Relaxed structures from a DFT study of the bcc Mo(110) / 45.2 O atoms per nm² / fcc Cu(111) junction

They can include metastable forms and reference structures, such as a clean host or a free molecule. Learned potentials proposed many of the starting structures, and made any amorphous part.

The stack (Cu68Mo66O35), relaxed in r2SCAN under constraints:
169
Lattice="6.7783 0 0 -0.1807 11.4159 0 0 0 41" pbc="T T F"
Mo 2.149 0.519 6.5
Mo 6.446 1.557 6.5
Mo 3.964 2.595 6.5
Mo 1.483 3.632 6.5
Mo 5.78 4.67 6.5
Mo 3.299 5.708 6.5
Mo 0.818 6.746 6.5
Mo 5.115 7.784 6.5
Mo 2.633 8.821 6.5
Mo 0.152 9.859 6.5
Mo 4.449 10.897 6.5
Mo 0 0 8.729
Mo 4.297 1.038 8.729
Mo 1.816 2.076 8.729
Mo 6.113 3.113 8.729
Mo 3.632 4.151 8.729
Mo 1.15 5.189 8.729
Mo 5.447 6.227 8.729
Mo 2.966 7.265 8.729
Mo 0.485 8.302 8.729
Mo 4.782 9.34 8.729
Mo 2.301 10.378 8.729
Mo 2.143 0.515 10.946
Mo 6.456 1.558 10.948
Mo 4.45 10.899 10.946
Mo 3.962 2.593 10.952
Mo 1.484 3.635 10.952
Mo 5.781 4.67 10.954
Mo 3.304 5.707 10.958
Mo 0.818 6.744 10.952
Mo 5.11 7.784 10.959
Mo 2.632 8.815 10.95
Mo 0.148 9.853 10.953
Mo 6.738 0.001 13.201
Mo 4.264 1.042 13.163
Mo 1.776 2.077 13.204
Mo 6.09 3.105 13.198
Mo 3.596 4.158 13.205
Mo 1.135 5.175 13.187
Mo 5.394 6.212 13.224
Mo 2.94 7.254 13.218
Mo 0.447 8.318 13.193
Mo 4.749 9.315 13.181
Mo 2.249 10.357 13.188
Mo 0.676 6.691 15.327
Mo 4.308 10.827 15.311
Mo 1.984 0.492 15.388
Mo 3.853 2.534 15.422
Mo 5.651 4.523 15.413
Mo 6.293 1.507 15.471
Mo 1.367 3.622 15.467
Mo 3.176 5.717 15.516
Mo 4.936 7.845 15.481
Mo 2.468 8.705 15.485
Mo 0.003 9.842 15.498
O 2.297 2.146 16.553
O 4.095 4.206 16.598
O 5.934 6.289 16.635
O 2.792 10.475 16.63
O 4.723 0.998 16.686
O 1.56 5.43 16.748
O 0.898 8.281 16.735
O 5.208 9.621 16.749
O 0.547 0.173 16.799
O 6.674 3.142 16.807
O 3.507 7.403 16.856
Mo 0.324 6.706 18.214
Mo 3.96 10.963 18.252
O 2.748 0.515 18.827
Mo 0.38 2.853 18.829
O 2.296 3.388 18.831
Mo 0.733 0.672 18.882
O 5.811 7.661 18.92
O 5.671 0.079 19.043
O 3.684 9.38 19.038
O 4.014 5.522 19.104
O 1.861 7.261 19.121
O 5.152 2.933 19.183
Mo 3.81 7.455 19.195
O 0.082 5.252 19.284
Mo 3.736 3.843 19.795
O 0.56 3.246 20.811
O 0.943 0.456 20.874
O 2.394 5.242 21.139
Mo 2.256 7.339 21.137
O 4.27 7.36 21.151
O 3.174 2.825 21.296
O 1.839 9.24 21.33
Mo 0.051 5.067 21.376
O 0.341 6.862 21.392
O 5.035 4.678 21.491
Mo 1.352 10.755 22.133
Mo 1.775 3.529 22.398
Mo 3.809 5.958 22.589
O 2.735 11.372 23.018
O 0.574 4.922 23.269
O 2.566 7.27 23.314
O 0.088 10.415 23.377
O 1.141 2.276 23.51
O 3.246 4.354 23.514
O 5.122 6.448 23.707
Cu 1.307 6.755 24.839
Cu 6.215 5.105 24.926
Cu 3.17 8.402 24.929
Cu 6.593 2.66 25.007
Cu 4.211 3.516 24.982
Cu 0.744 9.227 25.003
Cu 5.054 10.028 25.037
Cu 2.717 10.853 24.974
Cu 0.317 0.237 25.073
Cu 4.721 1.082 25.082
Cu 2.305 1.851 25.086
Cu 5.626 7.649 25.061
Cu 5.216 2.51 27.012
Cu 2.79 3.294 27.035
Cu 0.397 4.098 26.973
Cu 4.732 4.939 26.971
Cu 2.3 5.708 26.964
Cu 6.673 6.511 26.973
Cu 4.171 7.339 27.028
Cu 1.744 8.13 26.963
Cu 6.099 8.967 27.046
Cu 3.635 9.768 26.999
Cu 1.236 10.61 27.033
Cu 5.729 0.012 27.083
Cu 3.289 0.831 27.064
Cu 0.862 1.641 27.068
Cu 1.876 0.583 29.112
Cu 6.214 1.413 29.096
Cu 3.804 2.219 29.09
Cu 1.36 3.041 29.082
Cu 5.714 3.857 29.078
Cu 3.291 4.673 29.058
Cu 0.853 5.477 29.069
Cu 5.206 6.3 29.061
Cu 2.748 7.11 29.067
Cu 0.324 7.918 29.083
Cu 4.659 8.742 29.087
Cu 2.223 9.542 29.071
Cu 6.572 10.366 29.091
Cu 4.12 11.176 29.086
Cu 0.46 0.347 31.136
Cu 4.804 1.163 31.136
Cu 2.371 1.978 31.136
Cu 6.715 2.793 31.136
Cu 4.281 3.609 31.136
Cu 1.848 4.424 31.136
Cu 6.192 5.24 31.136
Cu 3.758 6.055 31.136
Cu 1.325 6.87 31.136
Cu 5.669 7.686 31.136
Cu 3.236 8.501 31.136
Cu 0.802 9.317 31.136
Cu 5.146 10.132 31.136
Cu 2.713 10.948 31.136
Cu 5.807 0.112 33.201
Cu 3.373 0.928 33.201
Cu 0.94 1.743 33.201
Cu 5.284 2.559 33.201
Cu 2.851 3.374 33.201
Cu 0.417 4.189 33.201
Cu 4.761 5.005 33.201
Cu 2.328 5.82 33.201
Cu 6.672 6.636 33.201
Cu 4.238 7.451 33.201
Cu 1.805 8.267 33.201
Cu 6.149 9.082 33.201
Cu 3.716 9.897 33.201
Cu 1.282 10.713 33.201

The stack (Cu69Mo66O35), relaxed in r2SCAN under constraints:
170
Lattice="6.7783 0 0 -0.1807 11.4159 0 0 0 41" pbc="T T F"
Mo 2.149 0.519 6.5
Mo 6.446 1.557 6.5
Mo 3.964 2.595 6.5
Mo 1.483 3.632 6.5
Mo 5.78 4.67 6.5
Mo 3.299 5.708 6.5
Mo 0.818 6.746 6.5
Mo 5.115 7.784 6.5
Mo 2.633 8.821 6.5
Mo 0.152 9.859 6.5
Mo 4.449 10.897 6.5
Mo 0 0 8.729
Mo 4.297 1.038 8.729
Mo 1.816 2.076 8.729
Mo 6.113 3.113 8.729
Mo 3.632 4.151 8.729
Mo 1.15 5.189 8.729
Mo 5.447 6.227 8.729
Mo 2.966 7.265 8.729
Mo 0.485 8.302 8.729
Mo 4.782 9.34 8.729
Mo 2.301 10.378 8.729
Mo 2.143 0.515 10.946
Mo 6.456 1.558 10.948
Mo 4.45 10.899 10.946
Mo 3.963 2.593 10.952
Mo 1.484 3.635 10.952
Mo 5.781 4.67 10.954
Mo 3.304 5.708 10.958
Mo 0.818 6.745 10.952
Mo 5.11 7.783 10.96
Mo 2.632 8.815 10.95
Mo 0.148 9.853 10.953
Mo 6.739 0 13.2
Mo 4.264 1.042 13.162
Mo 1.776 2.077 13.202
Mo 6.09 3.105 13.198
Mo 3.596 4.158 13.205
Mo 1.135 5.177 13.187
Mo 5.394 6.212 13.225
Mo 2.939 7.254 13.22
Mo 0.447 8.317 13.194
Mo 4.748 9.315 13.182
Mo 2.249 10.357 13.187
Mo 0.674 6.693 15.332
Mo 4.308 10.825 15.312
Mo 1.986 0.489 15.386
Mo 3.853 2.535 15.42
Mo 5.649 4.529 15.411
Mo 6.294 1.502 15.464
Mo 1.368 3.626 15.46
Mo 3.175 5.719 15.519
Mo 4.935 7.843 15.486
Mo 2.467 8.705 15.49
Mo 0.003 9.839 15.5
O 2.294 2.147 16.548
O 4.096 4.207 16.598
O 5.933 6.291 16.641
O 2.794 10.474 16.632
O 4.727 0.999 16.684
O 0.898 8.281 16.744
O 0.55 0.167 16.796
O 6.672 3.14 16.792
O 1.559 5.432 16.75
O 5.207 9.621 16.754
O 3.503 7.406 16.86
Mo 0.322 6.715 18.222
Mo 3.973 10.964 18.25
O 2.764 0.523 18.817
Mo 0.405 2.844 18.8
O 2.313 3.389 18.831
Mo 0.75 0.663 18.875
O 5.805 7.661 18.934
O 5.685 0.077 19.041
O 4.018 5.537 19.111
O 1.854 7.266 19.146
O 3.682 9.391 19.055
O 5.171 2.941 19.161
Mo 3.802 7.471 19.219
O 0.084 5.249 19.282
Mo 3.764 3.854 19.78
O 0.556 3.219 20.779
O 0.978 0.448 20.869
O 2.404 5.235 21.165
Mo 2.245 7.335 21.167
O 4.268 7.376 21.177
O 3.197 2.809 21.279
Mo 0.045 5.041 21.359
O 0.331 6.83 21.413
O 1.8 9.227 21.379
O 5.019 4.673 21.5
Mo 1.366 10.771 22.162
Mo 1.777 3.463 22.34
Mo 3.822 5.981 22.602
O 2.783 11.339 23.021
O 0.541 4.817 23.243
O 2.552 7.254 23.344
O 1.189 2.185 23.447
O 0.106 10.486 23.429
O 3.214 4.351 23.558
O 5.115 6.471 23.76
Cu 4.313 3.558 25.049
Cu 6.265 5.214 24.954
Cu 1.363 6.928 24.986
Cu 3.232 8.494 24.974
Cu 2.784 10.945 25.008
Cu 0.395 0.341 25.12
Cu 2.365 1.932 25.144
Cu 6.69 2.76 25.078
Cu 5.659 7.722 25.085
Cu 0.795 9.335 25.064
Cu 5.125 10.117 25.076
Cu 4.805 1.159 25.152
Cu 1.925 4.491 25.175
Cu 4.782 5.041 27.036
Cu -0.063 6.629 27.043
Cu 3.711 9.88 27.05
Cu 5.811 0.103 27.145
Cu 3.366 0.922 27.129
Cu 0.933 1.739 27.14
Cu 5.29 2.594 27.098
Cu 2.869 3.384 27.133
Cu 0.431 4.209 27.073
Cu 2.362 5.852 27.109
Cu 4.236 7.455 27.093
Cu 1.813 8.271 27.058
Cu 6.162 9.064 27.095
Cu 1.306 10.722 27.09
Cu 5.266 6.405 29.131
Cu 2.298 9.659 29.144
Cu 1.947 0.689 29.182
Cu 6.285 1.514 29.171
Cu 3.868 2.321 29.166
Cu 1.423 3.145 29.164
Cu 5.776 3.961 29.151
Cu 3.356 4.777 29.155
Cu 0.908 5.588 29.162
Cu 2.818 7.224 29.152
Cu 0.39 8.025 29.154
Cu 4.73 8.851 29.155
Cu -0.132 10.468 29.159
Cu 4.196 11.281 29.157
Cu 0.527 0.453 31.213
Cu 4.871 1.268 31.213
Cu 2.437 2.084 31.213
Cu 0.004 2.899 31.213
Cu 4.348 3.715 31.213
Cu 1.915 4.53 31.213
Cu 6.259 5.346 31.213
Cu 3.825 6.161 31.213
Cu 1.392 6.976 31.213
Cu 5.736 7.792 31.213
Cu 3.302 8.607 31.213
Cu 0.869 9.423 31.213
Cu 5.213 10.238 31.213
Cu 2.78 11.053 31.213
Cu 5.874 0.218 33.278
Cu 3.44 1.034 33.278
Cu 1.007 1.849 33.278
Cu 5.351 2.665 33.278
Cu 2.917 3.48 33.278
Cu 0.484 4.295 33.278
Cu 4.828 5.111 33.278
Cu 2.394 5.926 33.278
Cu -0.039 6.742 33.278
Cu 4.305 7.557 33.278
Cu 1.872 8.372 33.278
Cu 6.216 9.188 33.278
Cu 3.782 10.003 33.278
Cu 1.349 10.819 33.278

The stack (Cu69Mo66O35), relaxed in r2SCAN under constraints:
170
Lattice="6.7783 0 0 -0.1807 11.4159 0 0 0 41" pbc="T T F"
Mo 2.149 0.519 6.5
Mo 6.446 1.557 6.5
Mo 3.964 2.595 6.5
Mo 1.483 3.632 6.5
Mo 5.78 4.67 6.5
Mo 3.299 5.708 6.5
Mo 0.818 6.746 6.5
Mo 5.115 7.784 6.5
Mo 2.633 8.821 6.5
Mo 0.152 9.859 6.5
Mo 4.449 10.897 6.5
Mo 0 0 8.729
Mo 4.297 1.038 8.729
Mo 1.816 2.076 8.729
Mo 6.113 3.113 8.729
Mo 3.632 4.151 8.729
Mo 1.15 5.189 8.729
Mo 5.447 6.227 8.729
Mo 2.966 7.265 8.729
Mo 0.485 8.302 8.729
Mo 4.782 9.34 8.729
Mo 2.301 10.378 8.729
Mo 2.144 0.515 10.945
Mo 6.457 1.559 10.947
Mo 3.962 2.594 10.949
Mo 2.63 8.814 10.95
Mo 4.45 10.899 10.946
Mo 1.486 3.635 10.951
Mo 5.782 4.67 10.953
Mo 3.304 5.708 10.96
Mo 0.818 6.745 10.954
Mo 5.109 7.783 10.959
Mo 0.148 9.854 10.954
Mo 6.739 0 13.198
Mo 4.267 1.041 13.159
Mo 1.779 2.077 13.2
Mo 6.093 3.104 13.193
Mo 3.597 4.159 13.206
Mo 1.134 5.176 13.192
Mo 5.397 6.213 13.228
Mo 2.94 7.254 13.223
Mo 0.445 8.318 13.193
Mo 4.746 9.316 13.181
Mo 2.248 10.356 13.187
Mo 0.674 6.7 15.344
Mo 4.31 10.829 15.312
Mo 1.987 0.49 15.38
Mo 3.859 2.53 15.419
Mo 5.655 4.512 15.413
Mo 6.299 1.52 15.467
Mo 1.373 3.62 15.472
Mo 3.173 5.72 15.516
Mo 4.928 7.848 15.48
Mo 2.463 8.713 15.486
Mo 0.001 9.837 15.499
O 2.3 2.14 16.55
O 4.094 4.197 16.59
O 5.906 6.274 16.604
O 2.795 10.475 16.626
O 4.732 1.015 16.675
O 0.551 0.163 16.787
O 6.695 3.126 16.817
O 1.56 5.412 16.755
O 0.893 8.312 16.765
O 5.203 9.622 16.761
O 3.497 7.42 16.86
Mo 0.367 6.73 18.15
Mo 4.002 10.949 18.235
O 2.785 0.512 18.789
Mo 0.475 2.826 18.839
Mo 0.793 0.624 18.861
O 2.361 3.348 18.862
O 5.716 7.579 18.876
O 5.71 0.066 19.026
O 3.987 5.564 18.97
O 3.677 9.38 19.075
O 5.239 2.985 19.152
O 1.833 7.25 19.222
Mo 3.832 7.479 19.175
O 0.166 5.21 19.275
Mo 3.846 3.926 19.739
O 1.056 0.327 20.827
O 0.56 3.083 20.868
O 2.339 5.069 21.043
O 3.907 7.296 21.098
O 3.272 2.656 21.184
Mo 0.198 5.254 21.219
O 4.945 4.841 21.332
Mo 1.787 7.088 21.323
O 1.448 9.068 21.457
O 6.617 6.986 21.728
Mo 1.864 3.077 22.234
Mo 1.286 10.655 22.197
Mo 3.68 5.872 22.488
O 0.605 4.401 22.968
O 2.811 10.894 23.048
O 1.513 1.667 23.226
O 3.153 4.188 23.364
O 2.252 7.019 23.396
O -0.036 10.507 23.424
O 4.883 6.326 23.784
Cu 1.397 4.359 24.999
Cu 5.817 5.151 25.045
Cu 0.99 6.805 24.954
Cu 2.867 8.357 24.959
Cu 0.421 9.256 25.037
Cu 2.431 10.831 25.043
Cu 6.773 0.29 25.082
Cu 1.941 1.852 25.145
Cu 3.887 3.518 25.067
Cu 5.3 7.658 25.075
Cu 4.75 10.031 25.107
Cu 4.417 1.097 25.15
Cu 6.259 2.716 25.15
Cu 1.967 5.739 27.028
Cu 1.424 8.178 27.032
Cu 5.412 0.023 27.135
Cu 2.963 0.832 27.127
Cu 0.523 1.649 27.135
Cu 4.849 2.513 27.126
Cu 2.435 3.309 27.081
Cu 0.036 4.136 27.076
Cu 4.369 4.946 27.084
Cu 6.331 6.555 27.057
Cu 3.853 7.358 27.082
Cu 5.78 8.983 27.089
Cu 3.317 9.776 27.071
Cu 0.912 10.636 27.076
Cu 2.94 4.687 29.141
Cu 4.868 6.318 29.133
Cu 2.416 7.128 29.126
Cu -0.006 7.941 29.149
Cu 1.895 9.566 29.141
Cu 6.245 10.382 29.148
Cu 1.541 0.599 29.175
Cu 5.878 1.426 29.166
Cu 3.449 2.236 29.163
Cu 1.02 3.056 29.152
Cu 5.381 3.872 29.155
Cu 0.518 5.501 29.151
Cu 4.333 8.759 29.152
Cu 3.794 11.194 29.155
Cu 0.124 0.364 31.206
Cu 4.469 1.18 31.206
Cu 2.035 1.995 31.206
Cu 6.379 2.81 31.206
Cu 3.946 3.626 31.206
Cu 1.512 4.441 31.206
Cu 5.857 5.257 31.206
Cu 3.423 6.072 31.206
Cu 0.989 6.888 31.206
Cu 5.334 7.703 31.206
Cu 2.9 8.518 31.206
Cu 0.466 9.334 31.206
Cu 4.811 10.149 31.206
Cu 2.377 10.965 31.206
Cu 5.471 0.13 33.271
Cu 3.038 0.945 33.271
Cu 0.604 1.76 33.271
Cu 4.949 2.576 33.271
Cu 2.515 3.391 33.271
Cu 0.081 4.207 33.271
Cu 4.426 5.022 33.271
Cu 1.992 5.837 33.271
Cu 6.337 6.653 33.271
Cu 3.903 7.468 33.271
Cu 1.469 8.284 33.271
Cu 5.814 9.099 33.271
Cu 3.38 9.915 33.271
Cu 0.946 10.73 33.271

The stack (Cu69Mo66O35), relaxed in r2SCAN under constraints:
170
Lattice="6.7783 0 0 -0.1807 11.4159 0 0 0 41" pbc="T T F"
Mo 2.149 0.519 6.5
Mo 6.446 1.557 6.5
Mo 3.964 2.595 6.5
Mo 1.483 3.632 6.5
Mo 5.78 4.67 6.5
Mo 3.299 5.708 6.5
Mo 0.818 6.746 6.5
Mo 5.115 7.784 6.5
Mo 2.633 8.821 6.5
Mo 0.152 9.859 6.5
Mo 4.449 10.897 6.5
Mo 0 0 8.729
Mo 4.297 1.038 8.729
Mo 1.816 2.076 8.729
Mo 6.113 3.113 8.729
Mo 3.632 4.151 8.729
Mo 1.15 5.189 8.729
Mo 5.447 6.227 8.729
Mo 2.966 7.265 8.729
Mo 0.485 8.302 8.729
Mo 4.782 9.34 8.729
Mo 2.301 10.378 8.729
Mo 2.143 0.515 10.946
Mo 6.456 1.558 10.948
Mo 4.45 10.899 10.946
Mo 3.963 2.593 10.952
Mo 1.484 3.635 10.952
Mo 5.781 4.67 10.954
Mo 3.304 5.708 10.958
Mo 0.818 6.745 10.952
Mo 5.11 7.783 10.96
Mo 2.632 8.815 10.95
Mo 0.148 9.853 10.953
Mo 6.739 0 13.2
Mo 4.264 1.042 13.162
Mo 1.776 2.077 13.202
Mo 6.09 3.105 13.198
Mo 3.596 4.158 13.205
Mo 1.135 5.177 13.187
Mo 5.394 6.212 13.225
Mo 2.94 7.254 13.22
Mo 0.447 8.317 13.194
Mo 4.748 9.315 13.182
Mo 2.249 10.357 13.188
Mo 0.674 6.693 15.331
Mo 4.308 10.826 15.312
Mo 1.986 0.489 15.387
Mo 3.853 2.534 15.42
Mo 5.649 4.528 15.411
Mo 6.294 1.503 15.465
Mo 1.368 3.626 15.461
Mo 3.175 5.719 15.518
Mo 4.934 7.844 15.485
Mo 2.467 8.706 15.489
Mo 0.003 9.84 15.5
O 2.295 2.147 16.549
O 4.096 4.207 16.598
O 5.933 6.291 16.64
O 2.794 10.475 16.632
O 4.727 0.999 16.685
O 1.559 5.431 16.75
O 0.897 8.281 16.742
O 0.55 0.167 16.797
O 6.672 3.14 16.793
O 5.207 9.622 16.753
O 3.503 7.406 16.859
Mo 0.319 6.713 18.221
Mo 3.974 10.965 18.251
O 2.765 0.525 18.816
Mo 0.401 2.845 18.803
O 2.309 3.389 18.832
Mo 0.75 0.665 18.878
O 5.802 7.66 18.931
O 5.686 0.076 19.043
O 4.014 5.536 19.11
O 1.851 7.267 19.142
O 3.681 9.391 19.052
O 5.167 2.94 19.164
Mo 3.799 7.47 19.214
O 0.08 5.249 19.282
Mo 3.76 3.854 19.782
O 0.553 3.221 20.783
O 0.989 0.455 20.871
O 2.397 5.235 21.164
Mo 2.242 7.338 21.162
O 4.266 7.379 21.172
O 3.193 2.811 21.283
Mo 0.042 5.043 21.362
O 0.328 6.832 21.413
O 1.809 9.233 21.38
O 5.015 4.674 21.498
Mo 1.381 10.777 22.162
Mo 1.774 3.467 22.345
Mo 3.82 5.984 22.595
O 2.795 11.345 23.028
O 0.529 4.815 23.247
O 2.547 7.253 23.335
O 0.123 10.499 23.428
O 1.188 2.187 23.454
O 3.212 4.355 23.558
O 5.111 6.479 23.746
Cu 6.289 5.235 24.966
Cu 1.365 6.951 24.982
Cu 3.233 8.493 24.972
Cu 2.798 10.95 25.016
Cu 0.386 0.336 25.12
Cu 2.38 1.943 25.128
Cu 6.715 2.773 25.087
Cu 4.325 3.59 25.064
Cu 5.665 7.709 25.079
Cu 0.778 9.347 25.064
Cu 5.118 10.111 25.118
Cu 4.814 1.18 25.164
Cu 1.964 4.516 25.194
Cu 1.9 0.556 27.106
Cu 6.27 1.392 27.15
Cu 3.794 2.228 27.132
Cu 1.388 3.051 27.14
Cu 5.731 3.853 27.069
Cu 0.854 5.496 27.084
Cu 5.203 6.259 27.089
Cu 2.785 7.07 27.063
Cu 0.344 7.91 27.059
Cu 4.661 8.704 27.087
Cu 2.255 9.531 27.053
Cu 4.143 11.173 27.135
Cu 3.319 4.665 27.166
Cu 6.584 10.353 27.151
Cu 0.478 0.333 29.193
Cu 4.815 1.151 29.182
Cu 2.382 1.964 29.187
Cu 6.727 2.787 29.177
Cu 4.311 3.596 29.183
Cu 1.86 4.424 29.191
Cu 6.213 5.23 29.167
Cu 3.781 6.056 29.175
Cu 1.34 6.865 29.162
Cu 5.693 7.678 29.155
Cu 3.249 8.49 29.153
Cu 0.826 9.298 29.166
Cu 5.154 10.115 29.181
Cu 2.721 10.927 29.174
Cu 5.829 0.096 31.23
Cu 3.395 0.911 31.23
Cu 0.961 1.727 31.23
Cu 5.306 2.542 31.23
Cu 2.872 3.358 31.23
Cu 0.438 4.173 31.23
Cu 4.783 4.988 31.23
Cu 2.349 5.804 31.23
Cu -0.085 6.619 31.23
Cu 4.26 7.435 31.23
Cu 1.826 8.25 31.23
Cu 6.171 9.066 31.23
Cu 3.737 9.881 31.23
Cu 1.303 10.696 31.23
Cu 1.964 0.677 33.295
Cu 6.309 1.492 33.295
Cu 3.875 2.307 33.295
Cu 1.441 3.123 33.295
Cu 5.786 3.938 33.295
Cu 3.352 4.754 33.295
Cu 0.918 5.569 33.295
Cu 5.263 6.385 33.295
Cu 2.829 7.2 33.295
Cu 0.395 8.015 33.295
Cu 4.74 8.831 33.295
Cu 2.306 9.646 33.295
Cu -0.128 10.462 33.295
Cu 4.217 11.277 33.295

The stack (Cu70Mo66O35), relaxed in r2SCAN under constraints:
171
Lattice="6.7783 0 0 -0.1807 11.4159 0 0 0 41" pbc="T T F"
Mo 2.149 0.519 6.5
Mo 6.446 1.557 6.5
Mo 3.964 2.595 6.5
Mo 1.483 3.632 6.5
Mo 5.78 4.67 6.5
Mo 3.299 5.708 6.5
Mo 0.818 6.746 6.5
Mo 5.115 7.784 6.5
Mo 2.633 8.821 6.5
Mo 0.152 9.859 6.5
Mo 4.449 10.897 6.5
Mo 0 0 8.729
Mo 4.297 1.038 8.729
Mo 1.816 2.076 8.729
Mo 6.113 3.113 8.729
Mo 3.632 4.151 8.729
Mo 1.15 5.189 8.729
Mo 5.447 6.227 8.729
Mo 2.966 7.265 8.729
Mo 0.485 8.302 8.729
Mo 4.782 9.34 8.729
Mo 2.301 10.378 8.729
Mo 2.143 0.515 10.947
Mo 6.456 1.557 10.948
Mo 2.632 8.816 10.95
Mo 4.45 10.899 10.946
Mo 3.963 2.593 10.953
Mo 1.485 3.635 10.952
Mo 5.781 4.669 10.954
Mo 3.304 5.708 10.958
Mo 0.817 6.745 10.951
Mo 5.11 7.784 10.959
Mo 0.148 9.853 10.954
Mo 6.74 0.001 13.202
Mo 4.265 1.041 13.165
Mo 1.776 2.076 13.205
Mo 6.091 3.104 13.198
Mo 3.596 4.157 13.205
Mo 1.135 5.175 13.186
Mo 5.394 6.212 13.223
Mo 2.94 7.255 13.217
Mo 0.447 8.318 13.192
Mo 4.749 9.316 13.182
Mo 2.249 10.358 13.189
Mo 0.676 6.691 15.32
Mo 4.308 10.828 15.316
Mo 1.984 0.488 15.398
Mo 3.855 2.529 15.421
Mo 5.653 4.515 15.407
Mo 6.299 1.499 15.478
Mo 1.37 3.621 15.466
Mo 3.176 5.721 15.514
Mo 4.933 7.854 15.478
Mo 2.465 8.712 15.485
Mo 0.003 9.85 15.503
O 2.3 2.146 16.553
O 4.096 4.207 16.592
O 5.931 6.29 16.626
O 2.794 10.478 16.636
O 4.728 0.996 16.696
O 1.559 5.433 16.742
O 0.891 8.281 16.724
O 0.552 0.171 16.817
O 6.677 3.133 16.804
O 5.208 9.626 16.754
O 3.502 7.41 16.852
Mo 0.292 6.693 18.215
Mo 3.972 10.979 18.258
O 2.763 0.533 18.828
Mo 0.387 2.843 18.823
O 2.29 3.394 18.816
Mo 0.748 0.661 18.926
O 5.783 7.664 18.908
O 3.666 9.398 19.037
O 5.683 0.075 19.068
O 3.993 5.542 19.091
O 1.826 7.278 19.102
O 5.15 2.945 19.167
Mo 3.776 7.473 19.18
O 0.055 5.237 19.254
Mo 3.734 3.856 19.778
O 0.548 3.244 20.792
O 1.027 0.438 20.922
O 2.361 5.245 21.122
Mo 2.206 7.34 21.118
O 4.239 7.421 21.131
O 3.183 2.816 21.258
Mo 0.03 5.046 21.392
O 0.29 6.835 21.364
O 1.812 9.238 21.422
O 4.997 4.699 21.464
Mo 1.456 10.788 22.233
Mo 1.78 3.477 22.377
Mo 3.815 6.029 22.556
O 2.913 11.313 23.052
O 2.421 7.126 23.217
O 0.499 4.819 23.253
O 1.214 2.173 23.425
O 3.245 4.338 23.467
O 0.276 10.508 23.579
O 5.104 6.697 23.658
Cu 0.008 5.216 25.129
Cu 1.864 6.968 25.127
Cu 3.254 10.998 25.068
Cu 0.448 2.765 25.246
Cu 6.164 7.727 25.152
Cu 1.313 9.343 25.233
Cu 5.65 10.176 25.153
Cu 0.954 0.378 25.283
Cu 5.302 1.19 25.324
Cu 2.911 1.977 25.335
Cu 4.827 3.593 25.282
Cu 2.443 4.465 25.308
Cu 3.752 8.592 25.285
Cu 4.324 6.094 25.376
Cu 0.436 6.658 27.176
Cu -0.106 9.095 27.231
Cu 4.262 9.96 27.216
Cu 1.838 10.74 27.243
Cu 6.354 0.125 27.302
Cu 3.9 0.945 27.306
Cu 1.467 1.761 27.308
Cu 5.837 2.588 27.3
Cu 3.39 3.409 27.324
Cu 0.964 4.217 27.254
Cu 5.337 5.029 27.287
Cu 2.858 5.869 27.291
Cu 4.778 7.498 27.315
Cu 2.325 8.294 27.259
Cu 4.399 2.346 29.345
Cu 1.955 3.164 29.349
Cu 6.311 3.978 29.345
Cu 3.879 4.8 29.349
Cu 1.432 5.613 29.326
Cu 5.799 6.429 29.333
Cu 3.343 7.246 29.345
Cu 0.912 8.049 29.317
Cu 5.263 8.88 29.327
Cu 2.835 9.684 29.312
Cu 0.405 10.486 29.327
Cu 4.736 11.311 29.338
Cu 2.482 0.709 29.35
Cu 0.048 1.525 29.354
Cu 1.058 0.475 31.393
Cu 5.402 1.29 31.393
Cu 2.969 2.106 31.393
Cu 0.535 2.921 31.393
Cu 4.88 3.737 31.393
Cu 2.446 4.552 31.393
Cu 0.012 5.368 31.393
Cu 4.357 6.183 31.393
Cu 1.923 6.998 31.393
Cu 6.268 7.814 31.393
Cu 3.834 8.629 31.393
Cu 1.4 9.445 31.393
Cu 5.745 10.26 31.393
Cu 3.311 11.075 31.393
Cu 6.405 0.24 33.458
Cu 3.972 1.056 33.458
Cu 1.538 1.871 33.458
Cu 5.882 2.687 33.458
Cu 3.449 3.502 33.458
Cu 1.015 4.317 33.458
Cu 5.36 5.133 33.458
Cu 2.926 5.948 33.458
Cu 0.492 6.764 33.458
Cu 4.837 7.579 33.458
Cu 2.403 8.394 33.458
Cu -0.031 9.21 33.458
Cu 4.314 10.025 33.458
Cu 1.88 10.841 33.458
